Relaxed surfaces of Ag2ZnSiTe4 (I-4)

Miller indices refer to the conventional cell with roughly a = 6.3 Å, c = 11.9 Å. A slab's termination, or an adsorbate's site, needn't be the most stable one. Unless it was free, the lattice is the bulk crystal's, which may come from another functional.

A (101) slab (12 Ag, 6 Si, 24 Te and 6 Zn atoms), relaxed in r2SCAN with the first 22 atoms held:
48
Lattice="7.4493 0 0 -2.057 11.4716 0 0 0 31.1821" pbc="T T F"
Te 3.643 3.727 12.027
Te -1.11 9.462 12.027
Ag 1.028 3.018 12.794
Ag 3.725 8.754 12.794
Te -0.184 5.409 13.655
Te 2.512 11.145 13.655
Zn 4.753 4.769 14.193
Zn 0 10.505 14.193
Te 0.749 1.212 14.936
Te 3.445 6.948 14.936
Si 5.782 0.784 15.591
Si 1.028 6.52 15.591
Te 4.659 2.992 16.153
Te -0.094 8.728 16.153
Ag 2.057 2.535 16.99
Ag 4.753 8.27 16.99
Te 0.947 4.994 17.621
Te 3.643 10.73 17.621
Ag 5.782 4.285 18.388
Ag 1.028 10.021 18.388
Te 1.873 0.94 19.249
Te 4.569 6.676 19.249
Te 2.347 4.496 8.027
Te 5.217 9.94 8.027
Ag 3.668 2.419 9.066
Te 5.952 5.812 9.074
Te 1.301 11.227 9.052
Zn 0.153 3.824 9.277
Zn 3.155 9.388 9.372
Si 3.667 5.325 10.043
Si -1.064 10.942 9.974
Te -0.172 1.678 10.641
Te 2.407 7.415 10.759
Ag 4.587 1.127 11.326
Ag -0.323 6.892 11.319
Zn 6.832 0.28 19.854
Zn 2.107 5.986 19.887
Te 5.532 2.478 20.484
Te 0.695 8.172 20.466
Si 3.1 2.115 21.193
Si 5.751 7.663 21.274
Te 4.493 9.872 21.697
Te 2.09 4.312 21.878
Ag -0.645 4.334 22.049
Ag 1.689 10.014 22.166
Ag -0.945 11.062 22.897
Te 5.667 6.424 23.344
Te 3.314 0.919 23.413
